Relaxed point defects in YThZn17 (R3m)

Each is one defect in a periodic cell, named by the atoms that it adds and removes. Nearby atoms may have rearranged, and its site needn't be the most stable one. Unless it was free, the lattice is the bulk crystal's, which may come from another functional.

One Y vacancy (Th4Y3Zn68), relaxed in r2SCAN:
75
Lattice="0 10.2941 4.3372 8.9149 -5.147 4.3372 8.9149 5.147 -4.3372" pbc="T T T"
Zn 6.807 3.93 -2.404
Zn 11.023 3.93 -2.404
Zn 8.915 7.581 -2.404
Zn 8.915 2.572 -1.999
Zn 6.684 6.435 -1.999
Zn 11.145 6.435 -1.999
Zn 4.433 2.559 -1.298
Zn 13.397 2.559 -1.298
Zn 8.915 10.322 -1.298
Zn 5.764 0.327 -0.051
Zn 12.065 0.327 -0.051
Zn 3.165 4.829 -0.051
Zn 14.665 4.829 -0.051
Th 8.915 5.147 -0.068
Zn 6.316 10.286 -0.051
Zn 11.514 10.286 -0.051
Y 8.915 0.002 -0.002
Zn 3.065 0.292 -0.033
Zn 14.765 0.292 -0.033
Zn 1.786 2.508 -0.033
Zn 16.044 2.508 -0.033
Zn 7.062 2.559 -0.033
Zn 10.768 2.559 -0.033
Zn 5.747 4.836 -0.033
Zn 12.083 4.836 -0.033
Y 4.459 7.72 -0.002
Zn 7.6 8.046 -0.033
Zn 10.23 8.046 -0.033
Zn 7.636 12.641 -0.033
Zn 10.194 12.641 -0.033
Zn 4.445 2.567 1.276
Zn 13.384 2.567 1.276
Zn 8.915 10.308 1.276
Zn 6.746 -1.261 1.959
Zn 11.084 -1.261 1.959
Zn 8.915 2.507 1.969
Zn 2.281 6.473 1.959
Zn 6.629 6.467 1.969
Zn 11.201 6.467 1.969
Zn 15.549 6.473 1.959
Zn 4.45 10.229 1.959
Zn 13.38 10.229 1.959
Zn 4.443 -0.034 2.104
Zn 13.387 -0.034 2.104
Zn 2.192 3.864 2.104
Zn 6.686 3.86 2.135
Zn 11.144 3.86 2.135
Zn 15.638 3.864 2.104
Zn 8.915 7.721 2.135
Zn 6.664 11.611 2.104
Zn 11.166 11.611 2.104
Zn 8.915 -2.541 2.309
Zn 6.713 1.257 2.295
Zn 11.117 1.257 2.295
Zn 4.445 5.185 2.295
Zn 13.385 5.185 2.295
Zn 2.257 8.991 2.309
Zn 6.647 8.999 2.295
Zn 11.182 8.999 2.295
Zn 15.573 8.991 2.309
Zn 8.915 5.147 3.042
Th 8.915 -0.012 4.242
Th 4.447 7.727 4.242
Th 13.383 7.727 4.242
Y 4.456 2.573 4.336
Zn 7.6 2.898 4.314
Zn 10.229 2.898 4.314
Zn 6.31 5.133 4.314
Zn 11.52 5.133 4.314
Zn 7.625 7.41 4.314
Zn 10.205 7.41 4.314
Zn 8.915 5.147 5.69
Zn 8.915 2.56 6.463
Zn 6.674 6.441 6.463
Zn 11.155 6.441 6.463

One Th vacancy (Th3Y4Zn68), relaxed in r2SCAN:
75
Lattice="0 10.2941 4.3372 8.9149 -5.147 4.3372 8.9149 5.147 -4.3372" pbc="T T T"
Zn 6.708 3.873 -2.398
Zn 11.122 3.873 -2.398
Zn 8.915 7.695 -2.398
Zn 8.915 2.707 -2.007
Zn 6.802 6.367 -2.007
Zn 11.028 6.367 -2.007
Zn 4.473 2.583 -1.306
Zn 13.357 2.583 -1.306
Zn 8.915 10.276 -1.306
Y 8.915 0.019 0.017
Zn 3.133 0.32 -0.028
Zn 5.764 0.345 -0.013
Zn 12.066 0.345 -0.013
Zn 14.696 0.32 -0.028
Zn 1.844 2.554 -0.028
Zn 7.163 2.632 -0.038
Zn 10.667 2.632 -0.038
Zn 15.986 2.554 -0.028
Zn 3.181 4.82 -0.013
Zn 14.649 4.82 -0.013
Zn 5.861 4.887 -0.038
Zn 11.969 4.887 -0.038
Y 4.474 7.711 0.017
Y 13.356 7.711 0.017
Zn 7.613 7.922 -0.038
Zn 10.217 7.922 -0.038
Zn 6.332 10.277 -0.013
Zn 11.498 10.277 -0.013
Zn 7.625 12.568 -0.028
Zn 10.205 12.568 -0.028
Zn 4.497 2.596 1.264
Zn 13.333 2.596 1.264
Zn 8.915 10.249 1.264
Zn 6.734 -1.238 1.971
Zn 11.096 -1.238 1.971
Zn 8.915 2.512 1.957
Zn 2.295 6.451 1.971
Zn 6.633 6.465 1.957
Zn 11.197 6.465 1.957
Zn 15.535 6.451 1.971
Zn 4.476 10.228 1.971
Zn 13.354 10.228 1.971
Zn 6.698 3.867 2.124
Zn 11.132 3.867 2.124
Zn 8.915 7.707 2.124
Zn 4.437 0.031 2.164
Zn 13.392 0.031 2.164
Zn 2.246 3.827 2.164
Zn 15.584 3.827 2.164
Zn 6.723 11.582 2.164
Zn 11.106 11.582 2.164
Zn 8.915 -2.533 2.286
Zn 6.718 1.282 2.304
Zn 11.112 1.282 2.304
Zn 4.47 5.177 2.304
Zn 13.36 5.177 2.304
Zn 2.263 8.987 2.286
Zn 6.666 8.982 2.304
Zn 11.163 8.982 2.304
Zn 15.566 8.987 2.286
Zn 8.915 5.147 2.918
Th 8.915 -0.002 4.254
Zn 7.6 2.897 4.286
Zn 10.23 2.897 4.286
Zn 6.309 5.133 4.286
Zn 11.521 5.133 4.286
Zn 7.624 7.411 4.286
Zn 10.206 7.411 4.286
Th 4.456 7.722 4.254
Th 13.374 7.722 4.254
Zn 8.915 5.147 5.585
Zn 8.915 2.558 6.455
Zn 6.673 6.442 6.455
Zn 11.157 6.442 6.455
Y 8.915 5.147 8.638

One Zn vacancy (Th4Y4Zn67), relaxed in r2SCAN:
75
Lattice="0 10.2941 4.3372 8.9149 -5.147 4.3372 8.9149 5.147 -4.3372" pbc="T T T"
Zn 6.701 3.79 -2.386
Zn 11.052 3.882 -2.364
Zn 8.908 7.652 -2.374
Zn 8.843 2.515 -2.006
Zn 6.725 6.382 -2.046
Zn 11.112 6.408 -2.035
Zn 4.514 2.541 -1.332
Zn 13.368 2.569 -1.306
Zn 8.908 10.298 -1.291
Zn 5.807 0.358 -0.117
Zn 7.051 2.513 -0.117
Th 8.903 5.125 -0.096
Y 8.94 -0.014 0.049
Zn 3.149 0.32 -0.043
Zn 12.058 0.323 -0.033
Zn 14.682 0.322 -0.038
Zn 1.859 2.558 -0.031
Zn 10.768 2.557 -0.029
Zn 15.972 2.563 -0.018
Zn 3.172 4.832 -0.031
Zn 5.755 4.834 -0.043
Zn 12.087 4.835 -0.047
Zn 14.669 4.848 -0.032
Y 4.468 7.747 0.014
Zn 10.221 8.048 -0.035
Zn 7.589 8.051 -0.016
Zn 11.514 10.286 -0.035
Zn 10.195 12.564 -0.016
Y 8.897 15.419 0.014
Zn 6.326 10.333 0.055
Zn 7.587 12.516 0.055
Zn 4.466 2.569 1.261
Zn 13.369 2.568 1.277
Zn 8.864 10.324 1.303
Zn 11.194 6.462 1.944
Zn 13.373 10.237 1.944
Zn 6.742 -1.256 1.965
Zn 11.08 -1.25 1.972
Zn 8.917 2.51 1.965
Zn 2.284 6.474 1.963
Zn 6.621 6.503 1.973
Zn 15.549 6.464 1.996
Zn 4.525 10.316 1.952
Zn 4.463 -0.024 2.101
Zn 13.376 -0.03 2.126
Zn 2.222 3.864 2.131
Zn 6.71 3.867 2.101
Zn 11.139 3.862 2.131
Zn 8.912 7.738 2.134
Zn 11.127 11.574 2.134
Zn 15.588 3.86 2.163
Zn 8.916 -2.539 2.316
Zn 6.719 1.268 2.263
Zn 11.115 1.269 2.316
Zn 4.464 5.187 2.302
Zn 13.371 5.185 2.3
Zn 2.293 9 2.291
Zn 11.193 8.979 2.292
Zn 15.567 8.989 2.3
Zn 6.701 9.099 2.331
Zn 8.917 5.153 3.031
Th 4.47 7.742 4.241
Th 13.358 7.729 4.221
Th 8.911 0.002 4.254
Y 4.464 2.57 4.34
Zn 7.593 2.887 4.305
Zn 10.224 2.901 4.319
Zn 6.314 5.13 4.29
Zn 11.519 5.138 4.299
Zn 7.627 7.41 4.309
Zn 10.207 7.411 4.304
Zn 8.918 5.153 5.614
Zn 8.909 2.585 6.5
Zn 6.682 6.436 6.469
Zn 11.171 6.445 6.464
